Relaxed structures from a DFT study of interstitial O near the interface of amorphous Al2O3 on amorphous InGaZnO4

They can include metastable forms and reference structures, such as a clean host or a free molecule. Learned potentials proposed many of the starting structures, and made any amorphous part.

A periodic cell (Al52Ga20In20O159Zn20, charge +1, net moment 1 μB), relaxed in r2SCAN:
271
Lattice="11 0 0 0 11 0 0 0 25.6374" pbc="T T T"
O 7.581 9.488 0.224
O 0.282 9.926 0.244
Ga 8.298 3.759 0.31
In 2.576 3.962 0.487
O 5.702 7.188 0.64
Zn 6.956 0.258 0.694
Zn 3.555 0.549 0.684
Ga 5.696 5.307 1.065
O 8.967 5.339 1.08
In 3.581 7.522 1.08
O 1.397 7.729 1.132
In 9.417 9.105 1.054
O 5.859 3.239 1.171
In 10.947 6.158 1.157
O 3.843 5.391 1.324
O 3.078 2.216 1.63
O 9.089 2.673 1.604
Zn 10.992 2.906 1.64
O 3.347 9.825 1.599
O 0.411 0.983 1.746
Zn 1.471 9.652 1.843
O 0.922 4.495 2.169
O 5.824 0.298 2.356
O 9.632 7.553 2.529
O 8.788 10.62 2.461
Ga 5.796 2.129 2.567
O 6.395 5.573 2.853
Zn 8.439 5.83 2.932
Ga 10.361 0.322 3.088
O 4.298 7.72 3.084
Ga 2.826 2.041 3.424
Zn 8.843 2.898 3.497
O 0.387 9.741 3.484
In 4.281 9.905 3.49
O 1.048 6.751 3.696
O 7.154 2.117 3.821
O 4.579 2.708 3.865
Zn 4.967 4.717 3.931
Ga 1.332 4.911 3.949
Ga 10.718 7.998 3.965
In 7.378 10.945 4.134
O 2.901 0.382 4.159
O 9.348 4.572 4.248
O 1.627 3.044 4.344
Zn 2.867 7.15 4.263
In 6.018 7.339 4.286
O 10.104 1.488 4.487
O 3.196 5.221 4.546
O 6.032 9.403 4.466
O 7.912 6.923 4.993
Zn 1.592 10.191 5.009
O 2.956 8.854 5.129
Ga 5.682 2.45 5.472
O 6.138 4.259 5.511
O 8.768 10.118 5.499
Zn 0.074 3.012 5.591
O 10.632 8.157 5.764
O 6.516 0.904 5.907
O 0.826 4.954 5.879
In 8.253 5.015 5.938
O 5.03 6.859 6.121
In 2.764 4.083 6.345
In 9.802 0.586 6.516
O 4.095 2.362 6.55
In 8.635 8.279 6.568
Zn 0.258 6.574 6.727
O 0.847 10.759 6.708
In 3.836 8.307 6.946
Zn 2.684 0.954 7.049
O 9.659 2.703 6.97
O 1.453 2.572 7.117
Zn 5.604 5.412 7.328
O 4.101 10.416 7.322
O 9.362 6.344 7.367
O 1.703 7.714 7.635
In 6.292 10.838 7.632
O 7.373 4.473 7.769
O 7.001 8.845 7.79
Ga 0.79 9.336 7.913
O 3.951 4.54 8.029
O 8.363 0.445 8.098
In 8.014 2.585 8.419
Ga 4.354 2.726 8.492
O 6.008 1.883 8.585
O 10.09 9.09 8.641
In 0.19 3.103 8.695
Zn 8.443 5.611 8.976
O 3.253 1.219 9.081
O 4.143 8.342 9.06
O 10.897 1.074 9.164
O 5.914 6.141 9.239
Ga 3.81 10.251 9.223
O 1.91 9.806 9.384
O 9.403 3.902 9.557
Zn 2.215 7.632 9.608
In 6.26 8.182 9.632
O 5.62 10.412 9.852
In 9.319 10.982 9.926
Zn 1.521 0.621 10.018
O 1.601 3.864 10.027
O 8.283 7.125 10.224
Ga 9.96 7.953 10.16
O 4.534 3.417 10.338
Ga 4.664 5.288 10.263
O 0.452 6.954 10.424
Zn 6.043 1.33 10.505
O 7.991 1.625 10.483
O 3.16 6.374 10.748
Ga 2.884 3.008 11.121
O 9.714 9.437 11.317
In 9.029 3.114 11.527
O 2.245 1.36 11.623
In 1.212 5.322 11.592
O 10.272 1.25 11.779
O 3.424 9.29 11.84
O 5.402 5.872 11.977
Zn 7.46 6.391 11.956
Ga 4.232 7.454 11.966
O 5.936 8.415 11.973
O 5.248 1.188 12.232
O 10.849 3.649 12.295
Zn 5.067 10.282 12.284
O 8.093 4.67 12.44
O 2.816 4.162 12.536
O 10.486 0.695 12.999
Ga 9.819 8.962 13.119
Ga 1.397 1.205 13.185
O 8.334 7.775 13.248
Zn 4.38 4.813 13.403
O 0.578 8.298 13.446
Ga 2.383 9.034 13.371
O 3.282 7.28 13.512
O 0.546 5.586 13.605
Ga 6.005 1.961 13.676
O 7.885 2.136 13.674
Ga 6.713 8.436 13.805
O 5.923 3.768 13.992
O 1.795 10.694 14.012
Al 0.049 3.968 14.09
Al 7.768 4.056 14.063
O 6.275 10.188 14.072
O 0.995 2.477 14.342
Al 0.661 6.956 14.633
O 9.527 9.959 14.638
In 9.271 1.084 14.929
O 9.431 3.745 14.87
O 7.491 5.558 15.055
O 5.77 7.576 15.243
O 3.216 9.137 15.164
O 4.169 5.636 15.338
Al 3.693 7.43 15.341
O 5.35 1.432 15.374
O 10.233 7.21 15.615
O 1.999 6.717 15.712
Al 6.175 10.895 15.689
O 3.088 3.364 15.832
Al 5.861 5.675 15.85
Al 2.091 10.35 15.779
O 0.675 4.237 16.037
Al 1.426 2.496 16.122
Al 2.476 5.014 16.088
Al 8.664 6.478 16.068
Al 9.882 8.951 16.081
O 7.807 0.291 16.267
O 2.272 0.977 16.337
Al 4.623 2.736 16.422
O 8.224 8.238 16.371
O 0.527 9.622 16.391
O 10.561 1.86 16.496
Al 9.838 3.567 16.698
O 5.775 4.076 16.781
O 5.546 9.713 16.815
Al 6.555 8.202 16.956
O 8.951 5.124 17.205
O 8.097 2.777 17.252
O 3.986 7.596 17.322
O 6.689 6.372 17.381
Al 7.305 4.298 17.64
O 2.757 10.119 17.679
Al 7.891 1.133 17.826
O 4.313 1.919 17.942
O 2.525 5.179 17.859
Al 4.214 9.247 17.869
O 1.553 2.575 18.072
Al 0.998 9.556 18.118
Al 2.652 1.044 18.173
Al 2.752 6.835 18.369
O 10.335 3.495 18.515
O 1.397 7.919 18.583
O 10.209 9.078 18.576
O 6.481 0.506 18.671
Al 10.899 1.772 18.669
Al 1.175 4.288 18.685
O 6.771 8.484 18.731
O 0.905 0.197 18.832
O 9.339 0.788 18.768
O 0.134 5.727 18.907
Al 9.472 5.03 19.242
Al 7.224 6.77 19.169
O 7.493 4.716 19.347
O 8.961 6.817 19.345
Al 10.713 7.416 19.297
Al 5.121 1.488 19.497
O 4.562 9.312 19.646
Al 9.482 10.277 19.677
Al 6.386 9.942 19.821
O 3.349 0.857 19.9
O 3.473 6.711 19.978
O 1.895 4.228 20.372
O 5.962 6.365 20.353
O 0.462 1.908 20.455
O 6.003 2.779 20.462
O 7.998 10.169 20.533
Al 0.988 0.19 20.732
Al 6.163 4.601 20.8
Al 4.86 7.736 20.769
O 2.064 9.742 20.846
O 5.57 0.326 20.901
O 9.789 4.694 20.965
O 0.118 7.461 21.023
Al 3.763 10.433 20.975
Al 2.964 5.457 21.098
O 10.457 10.364 21.094
Al 1.307 2.983 21.504
O 6.221 8.754 21.468
O 4.396 4.55 21.645
Al 6.61 1.638 21.833
Al 0.073 5.771 21.844
Al 1.67 8.167 21.79
O 3.626 8.269 22.011
O 1.844 6.28 22.184
Al 7.598 9.604 22.162
O 8.273 2.33 22.257
O 7.197 4.848 22.306
Al 8.874 4.182 22.404
O 1.011 0.471 22.54
O 2.707 2.444 22.51
O 0.46 3.978 22.654
O 3.871 10.923 22.778
Al 4.157 3.354 22.927
Al 10.616 10.243 22.886
O 6.997 0.095 23.023
O 9.074 9.076 23.004
O 5.619 2.378 23.136
O 9.797 5.933 23.111
Al 2.478 0.849 23.323
O 0.778 8.863 23.283
O 5.032 6.448 23.566
Al 4.157 7.92 23.641
Al 6.584 5.765 23.704
Al 9.288 7.46 23.775
Al 5.356 10.837 23.76
Al 8.712 1.72 23.882
O 10.009 0.535 24.194
O 9.318 3.539 24.207
O 7.585 7.17 24.192
Al 0.101 3.948 24.344
O 5.373 9.128 24.254
O 4.072 3.483 24.689
O 2.84 8.056 24.769
O 2.15 0.538 24.98
Al 5.723 2.647 25.027
Al 1.056 8.405 25.02
O 6.697 4.612 25.088
O 5.204 0.817 25.246
O 7.51 1.955 25.188
O 1.002 5.167 25.212
O 10.275 7.675 25.236
Al 6.571 8.229 25.206
O 0.592 2.589 25.35
Al 0.447 0.757 25.514

A periodic cell (Al52Ga20In20O159Zn20, charge +2), relaxed in r2SCAN:
271
Lattice="11 0 0 0 11 0 0 0 25.6374" pbc="T T T"
O 7.574 9.482 0.232
O 0.278 9.922 0.249
Ga 8.288 3.755 0.289
In 2.578 3.96 0.497
Zn 6.939 0.247 0.695
Zn 3.544 0.547 0.686
O 5.7 7.187 0.655
Ga 5.693 5.303 1.069
O 8.972 5.326 1.082
In 3.578 7.521 1.087
O 1.396 7.728 1.14
In 9.413 9.101 1.055
O 5.854 3.239 1.172
In 10.956 6.153 1.162
O 3.842 5.389 1.339
O 3.084 2.211 1.646
O 9.095 2.713 1.616
Zn 0.009 2.901 1.644
O 3.345 9.827 1.614
O 0.403 0.98 1.745
Zn 1.469 9.649 1.846
O 0.927 4.493 2.181
O 5.831 0.301 2.373
O 9.643 7.547 2.53
O 8.788 10.627 2.456
Ga 5.794 2.134 2.57
O 6.4 5.57 2.858
Zn 8.444 5.831 2.933
Ga 10.367 0.31 3.091
O 4.303 7.716 3.094
Ga 2.844 2.038 3.441
Zn 8.86 2.889 3.517
O 0.396 9.738 3.497
In 4.277 9.902 3.504
O 1.057 6.74 3.714
O 7.153 2.132 3.829
O 4.595 2.716 3.885
Zn 4.97 4.722 3.933
Ga 1.334 4.899 3.971
Ga 10.728 7.991 3.969
In 7.376 10.942 4.127
O 2.919 0.389 4.2
O 9.371 4.576 4.231
O 1.635 3.037 4.349
Zn 2.876 7.143 4.273
In 6.038 7.345 4.281
O 10.109 1.487 4.483
O 6.028 9.409 4.486
O 3.205 5.215 4.566
O 7.934 6.922 4.983
Zn 1.597 10.191 5.028
O 2.961 8.848 5.135
Ga 5.738 2.455 5.474
O 6.169 4.281 5.517
O 8.778 10.089 5.463
Zn 0.139 2.967 5.631
O 10.648 8.142 5.771
O 6.611 0.932 5.943
O 0.85 4.937 5.912
In 8.309 5.026 5.931
O 5.054 6.848 6.114
In 2.806 4.091 6.379
In 9.796 0.559 6.48
O 4.171 2.381 6.576
In 8.657 8.269 6.565
Zn 0.288 6.569 6.741
O 0.843 10.768 6.723
In 3.874 8.306 6.943
Zn 2.765 0.955 7.043
O 9.732 2.667 7
O 1.521 2.556 7.142
Zn 5.657 5.401 7.301
O 4.156 10.409 7.301
O 9.381 6.332 7.38
O 1.738 7.714 7.63
In 6.357 10.83 7.644
O 7.42 4.433 7.743
O 7.042 8.829 7.789
Ga 0.829 9.338 7.916
O 8.446 0.418 8.122
O 4.014 4.548 8.051
In 8.089 2.554 8.444
Ga 4.433 2.723 8.523
O 6.089 1.882 8.637
O 10.134 9.077 8.647
In 0.239 3.1 8.717
Zn 8.435 5.577 8.979
O 3.335 1.204 9.064
O 4.19 8.337 9.059
O 5.967 6.139 9.191
Ga 3.871 10.246 9.206
O 10.974 1.137 9.37
O 1.962 9.811 9.371
O 9.429 3.894 9.58
Zn 2.24 7.632 9.597
In 6.311 8.185 9.65
O 5.692 10.399 9.811
O 1.655 3.89 10.021
In 9.419 10.936 9.954
Zn 1.653 0.626 10.059
Ga 9.969 7.901 10.132
Ga 4.684 5.313 10.209
O 8.296 7.072 10.231
O 4.577 3.449 10.35
O 0.474 6.927 10.389
Zn 6.152 1.265 10.537
O 8.109 1.572 10.51
O 3.191 6.386 10.728
Ga 2.939 3.056 11.136
O 9.642 9.346 11.294
O 2.427 1.383 11.649
In 9.121 3.036 11.563
In 1.178 5.314 11.589
O 3.41 9.315 11.841
O 5.432 5.893 11.938
Ga 4.236 7.484 11.942
Zn 7.491 6.331 11.976
O 5.925 8.445 11.958
O 10.812 0.631 12.104
O 5.286 1.188 12.219
O 10.94 3.533 12.267
O 8.123 4.597 12.436
Zn 5.03 10.3 12.359
O 2.795 4.206 12.553
O 9.648 0.999 12.716
Ga 1.365 1.236 13.091
Ga 9.788 8.927 13.091
O 8.306 7.74 13.258
Ga 2.331 9.041 13.344
Zn 4.355 4.902 13.386
O 0.551 8.266 13.406
O 3.289 7.278 13.487
O 0.47 5.57 13.579
Ga 5.926 2.008 13.692
O 7.768 2.172 13.826
Ga 6.688 8.429 13.794
O 5.86 3.827 13.969
O 1.674 10.699 13.964
Al 0.029 3.936 14.072
Al 7.739 4.037 14.076
O 6.241 10.176 14.08
O 0.844 2.36 14.357
Al 0.624 6.935 14.605
O 9.538 9.989 14.57
In 9.272 1.115 14.941
O 9.418 3.741 14.867
O 7.469 5.553 15.049
O 3.151 9.152 15.125
O 5.743 7.576 15.233
O 4.137 5.648 15.343
Al 3.659 7.444 15.326
O 5.299 1.434 15.377
O 10.203 7.224 15.587
O 1.966 6.715 15.678
Al 2.021 10.366 15.735
Al 6.163 10.912 15.687
O 3.052 3.359 15.8
Al 5.833 5.678 15.837
O 0.661 4.226 15.998
Al 9.848 8.971 16.018
Al 1.394 2.484 16.107
Al 2.449 5.013 16.067
Al 8.64 6.487 16.05
O 7.802 0.287 16.27
O 2.249 0.974 16.322
O 8.198 8.256 16.342
Al 4.584 2.745 16.419
O 0.475 9.64 16.385
O 10.535 1.865 16.548
Al 9.819 3.58 16.696
O 5.75 4.081 16.772
O 5.521 9.724 16.807
Al 6.532 8.214 16.943
O 8.941 5.143 17.2
O 8.081 2.792 17.257
O 3.949 7.614 17.3
O 6.674 6.38 17.37
Al 7.283 4.313 17.63
O 2.724 10.123 17.673
Al 7.875 1.143 17.823
O 2.487 5.187 17.84
O 4.284 1.931 17.94
Al 4.185 9.263 17.858
O 1.539 2.578 18.062
Al 0.967 9.564 18.107
Al 2.628 1.042 18.162
Al 2.726 6.843 18.35
O 10.328 3.519 18.514
Al 10.876 1.778 18.648
O 1.369 7.923 18.57
O 10.194 9.089 18.606
O 6.46 0.519 18.666
Al 1.164 4.281 18.69
O 6.756 8.492 18.722
O 0.882 0.203 18.831
O 9.313 0.806 18.783
O 0.129 5.732 18.956
Al 9.451 5.031 19.247
Al 7.206 6.778 19.16
O 7.477 4.728 19.34
Al 10.692 7.434 19.29
O 8.948 6.822 19.352
Al 5.101 1.503 19.488
O 4.544 9.322 19.64
Al 9.465 10.294 19.685
Al 6.371 9.954 19.81
O 3.327 0.87 19.895
O 3.456 6.715 19.957
O 5.946 6.375 20.349
O 0.446 1.916 20.45
O 1.896 4.221 20.368
O 5.981 2.791 20.462
O 7.979 10.175 20.535
Al 0.974 0.198 20.727
Al 6.149 4.611 20.796
Al 4.841 7.748 20.755
O 5.551 0.338 20.897
O 2.06 9.75 20.854
O 9.762 4.691 20.973
O 0.109 7.463 21.026
Al 3.756 10.458 20.965
Al 2.957 5.459 21.078
O 10.446 10.365 21.101
Al 1.304 2.976 21.502
O 6.197 8.763 21.47
O 4.383 4.567 21.655
Al 6.59 1.643 21.827
Al 0.049 5.751 21.849
Al 1.673 8.187 21.798
O 3.609 8.238 22.017
O 1.816 6.285 22.152
Al 7.582 9.605 22.16
O 8.255 2.328 22.256
O 7.18 4.85 22.306
Al 8.847 4.166 22.405
O 1 0.48 22.54
O 2.703 2.445 22.513
O 0.46 3.984 22.65
O 3.862 10.916 22.777
Al 4.147 3.361 22.932
Al 10.604 10.247 22.889
O 6.988 0.099 23.026
O 9.062 9.074 23.003
O 5.608 2.381 23.141
O 9.787 5.936 23.115
Al 2.471 0.847 23.322
O 0.769 8.865 23.285
O 5.021 6.441 23.606
Al 4.151 7.918 23.647
Al 6.578 5.765 23.709
Al 9.279 7.462 23.78
Al 5.347 10.834 23.76
Al 8.692 1.702 23.876
O 9.997 0.528 24.198
O 9.312 3.533 24.2
O 7.578 7.168 24.2
Al 0.097 3.941 24.341
O 5.366 9.126 24.259
O 4.066 3.483 24.696
O 2.832 8.055 24.774
O 2.144 0.534 24.98
Al 5.711 2.641 25.03
Al 1.05 8.405 25.024
O 6.697 4.614 25.093
O 7.507 1.956 25.198
O 1 5.159 25.214
O 10.271 7.67 25.241
Al 6.563 8.226 25.21
O 5.199 0.812 25.251
O 0.583 2.584 25.351
Al 0.44 0.753 25.512

A periodic cell (Al52Ga20In20O159Zn20, charge +2), relaxed in r2SCAN:
271
Lattice="11 0 0 0 11 0 0 0 25.6374" pbc="T T T"
O 7.587 9.482 0.236
Ga 8.292 3.748 0.285
O 0.284 9.917 0.25
In 2.583 3.961 0.491
Zn 6.933 0.239 0.699
Zn 3.549 0.542 0.684
O 5.711 7.181 0.657
Ga 5.698 5.297 1.08
O 8.972 5.319 1.08
In 3.585 7.518 1.087
O 1.401 7.721 1.135
In 9.422 9.102 1.07
O 5.859 3.232 1.179
In 10.956 6.152 1.152
O 3.846 5.388 1.335
O 3.071 2.209 1.631
O 9.097 2.719 1.624
Zn 0.012 2.892 1.643
O 3.357 9.812 1.6
O 0.395 0.972 1.75
Zn 1.48 9.643 1.847
O 0.92 4.492 2.171
O 5.832 0.297 2.368
O 9.638 7.533 2.534
O 8.799 10.612 2.49
Ga 5.814 2.126 2.582
O 6.402 5.558 2.873
Zn 8.443 5.818 2.935
Ga 10.377 0.306 3.117
O 4.317 7.708 3.095
Ga 2.836 2.034 3.427
Zn 8.86 2.872 3.528
O 0.399 9.723 3.492
In 4.306 9.901 3.487
O 1.067 6.748 3.704
O 7.161 2.113 3.848
O 4.588 2.708 3.873
Zn 4.971 4.711 3.948
Ga 1.334 4.904 3.951
Ga 10.725 7.981 3.972
O 2.915 0.37 4.148
O 9.349 4.569 4.237
In 7.402 10.938 4.17
O 1.633 3.037 4.342
Zn 2.886 7.143 4.27
In 6.038 7.333 4.308
O 10.11 1.479 4.509
O 6.055 9.393 4.464
O 3.199 5.214 4.551
O 7.924 6.916 5.032
Zn 1.615 10.178 5.006
O 2.982 8.844 5.13
Ga 5.666 2.427 5.491
O 6.134 4.244 5.549
O 8.791 10.129 5.55
Zn 0.08 2.988 5.596
O 10.634 8.134 5.771
O 6.49 0.877 5.919
O 0.818 4.942 5.873
In 8.296 5.006 5.952
O 5.028 6.839 6.132
In 2.752 4.075 6.346
In 9.825 0.588 6.592
O 4.07 2.347 6.552
In 8.654 8.284 6.612
Zn 0.274 6.56 6.737
O 0.872 10.742 6.703
O 9.629 2.724 6.965
In 3.843 8.296 6.962
Zn 2.665 0.933 7.061
O 1.437 2.569 7.121
Zn 5.612 5.392 7.326
O 4.093 10.398 7.346
O 9.385 6.318 7.39
O 1.718 7.699 7.631
In 6.281 10.826 7.658
O 7.379 4.485 7.774
O 6.986 8.827 7.802
Ga 0.788 9.313 7.905
O 3.947 4.532 8.027
O 8.341 0.439 8.136
In 7.997 2.579 8.441
Ga 4.322 2.713 8.495
O 5.984 1.892 8.575
O 10.077 9.054 8.599
In 0.172 3.108 8.699
Zn 8.456 5.59 8.994
O 10.863 1.054 9.076
O 3.226 1.208 9.083
O 4.136 8.328 9.084
O 5.884 6.123 9.224
Ga 3.79 10.24 9.251
O 1.888 9.79 9.389
O 9.389 3.887 9.578
Zn 2.204 7.627 9.612
In 6.257 8.171 9.649
O 5.604 10.417 9.862
In 9.298 0.003 9.982
Zn 1.471 0.616 9.987
O 1.576 3.875 10.03
Ga 9.945 7.943 10.139
O 8.268 7.103 10.217
O 4.496 3.4 10.341
Ga 4.633 5.271 10.255
O 0.441 6.947 10.401
Zn 5.996 1.352 10.505
O 7.927 1.663 10.486
O 3.144 6.369 10.755
Ga 2.842 2.999 11.125
O 9.676 9.394 11.298
O 2.158 1.368 11.602
In 9.049 3.071 11.565
In 1.182 5.342 11.603
O 10.163 1.164 11.69
O 3.437 9.299 11.821
O 5.395 5.857 11.961
Zn 7.486 6.401 11.977
Ga 4.233 7.456 11.962
O 5.947 8.397 11.97
O 5.232 1.193 12.24
O 10.839 3.717 12.316
Zn 5.08 10.282 12.29
O 8.107 4.672 12.44
O 2.814 4.176 12.53
O 10.428 0.574 12.944
Ga 1.27 1.197 13.149
Ga 9.834 9.016 13.12
O 8.352 7.787 13.259
Zn 4.381 4.813 13.4
O 0.585 8.33 13.441
Ga 2.388 9.063 13.352
O 3.285 7.301 13.507
O 0.59 5.625 13.636
Ga 6.017 1.968 13.667
O 7.902 2.154 13.675
Ga 6.733 8.443 13.814
O 5.933 3.78 13.974
O 1.793 10.723 13.991
Al 0.059 4.013 14.11
Al 7.778 4.071 14.07
O 6.284 10.195 14.063
O 0.981 2.496 14.32
Al 0.678 7.006 14.647
O 9.516 9.948 14.678
In 9.292 1.069 14.909
O 9.434 3.791 14.877
O 7.488 5.573 15.058
O 3.232 9.169 15.143
O 5.771 7.588 15.244
O 4.17 5.652 15.32
Al 3.706 7.457 15.331
O 5.357 1.444 15.361
O 10.254 7.227 15.643
O 2.015 6.753 15.728
Al 6.183 10.907 15.681
O 3.09 3.381 15.818
Al 2.099 10.375 15.753
Al 5.857 5.692 15.851
O 0.684 4.253 16.034
Al 1.427 2.509 16.1
Al 2.481 5.034 16.077
Al 8.684 6.485 16.051
Al 9.887 8.959 16.134
O 7.809 0.317 16.259
O 2.276 0.995 16.326
Al 4.624 2.747 16.406
O 8.222 8.228 16.379
O 0.552 9.632 16.374
O 10.559 1.875 16.484
Al 9.826 3.575 16.698
O 5.775 4.086 16.765
O 5.561 9.727 16.814
Al 6.555 8.205 16.959
O 8.954 5.147 17.214
O 8.097 2.804 17.26
O 3.995 7.62 17.316
O 6.667 6.373 17.396
Al 7.296 4.326 17.637
O 2.772 10.142 17.674
Al 7.894 1.153 17.817
O 4.32 1.934 17.929
O 2.525 5.194 17.852
Al 4.227 9.27 17.866
O 1.556 2.582 18.064
Al 1.02 9.573 18.095
Al 2.662 1.061 18.158
Al 2.756 6.853 18.351
O 10.343 3.509 18.511
O 10.197 9.087 18.518
O 1.397 7.936 18.58
O 6.49 0.524 18.672
Al 10.905 1.78 18.661
Al 1.182 4.291 18.673
O 6.772 8.492 18.736
O 0.906 0.2 18.828
O 9.344 0.8 18.758
O 0.141 5.736 18.923
Al 9.467 5.036 19.238
Al 7.222 6.778 19.174
O 7.493 4.735 19.35
Al 10.713 7.432 19.271
O 8.968 6.832 19.354
Al 5.129 1.51 19.484
O 4.567 9.332 19.648
Al 9.486 10.282 19.654
Al 6.394 9.958 19.816
O 3.355 0.884 19.89
O 3.475 6.723 19.963
O 1.899 4.228 20.363
O 5.965 6.38 20.368
O 0.462 1.907 20.452
O 5.999 2.798 20.462
O 8.009 10.175 20.528
Al 0.994 0.189 20.722
Al 6.164 4.615 20.804
Al 4.859 7.754 20.764
O 5.574 0.346 20.899
O 2.091 9.754 20.851
O 9.781 4.696 20.963
O 0.131 7.466 21.007
Al 3.78 10.473 20.962
Al 2.97 5.461 21.075
O 10.474 10.332 21.07
Al 1.313 2.982 21.497
O 6.215 8.776 21.473
O 4.393 4.565 21.655
Al 6.605 1.652 21.828
Al 0.063 5.758 21.843
Al 1.693 8.185 21.792
O 3.625 8.235 22.023
O 1.828 6.284 22.152
Al 7.604 9.612 22.157
O 8.271 2.329 22.251
O 7.196 4.848 22.312
Al 8.867 4.169 22.401
O 1.007 0.467 22.532
O 2.707 2.442 22.511
O 0.462 3.979 22.647
O 3.877 10.921 22.775
Al 4.155 3.357 22.93
Al 10.617 10.236 22.874
O 7.008 0.104 23.028
O 9.078 9.072 22.995
O 5.62 2.383 23.14
O 9.797 5.941 23.105
Al 2.476 0.841 23.319
O 0.781 8.857 23.28
O 5.034 6.439 23.609
Al 6.59 5.761 23.715
Al 4.163 7.916 23.653
Al 9.288 7.462 23.779
Al 5.362 10.834 23.758
Al 8.697 1.694 23.872
O 10.005 0.521 24.187
O 9.318 3.534 24.199
O 7.59 7.166 24.203
Al 0.103 3.931 24.339
O 5.379 9.126 24.262
O 4.072 3.479 24.694
O 2.841 8.051 24.774
O 2.147 0.527 24.976
Al 5.718 2.641 25.034
Al 1.058 8.402 25.023
O 6.699 4.607 25.097
O 5.206 0.811 25.248
O 7.516 1.954 25.198
O 1.004 5.152 25.208
O 10.276 7.67 25.242
Al 6.575 8.224 25.215
O 0.582 2.574 25.35
Al 0.443 0.744 25.512
